Relaxed surfaces of SiNi5Te2 (I4/mmm)

Miller indices refer to the conventional cell with roughly a = 3.6 Å, c = 19.2 Å. A slab's termination, or an adsorbate's site, needn't be the most stable one. Unless it was free, the lattice is the bulk crystal's, which may come from another functional.

A (001) slab (10 Ni, 2 Si and 4 Te atoms), relaxed in r2SCAN+rVV10:
16
Lattice="3.5998 0 0 0 3.5998 0 0 0 30.5407" pbc="T T F"
Te 0 0 7.128
Ni 1.8 0 8.855
Ni 0 1.8 8.855
Ni 0 0 10.466
Si 1.8 1.8 10.471
Ni 1.8 0 12.08
Ni 0 1.8 12.08
Te 0 0 13.807
Te 1.8 1.8 16.733
Ni 1.8 0 18.461
Ni 0 1.8 18.461
Si 0 0 20.07
Ni 1.8 1.8 20.075
Ni 1.8 0 21.685
Ni 0 1.8 21.685
Te 1.8 1.8 23.412
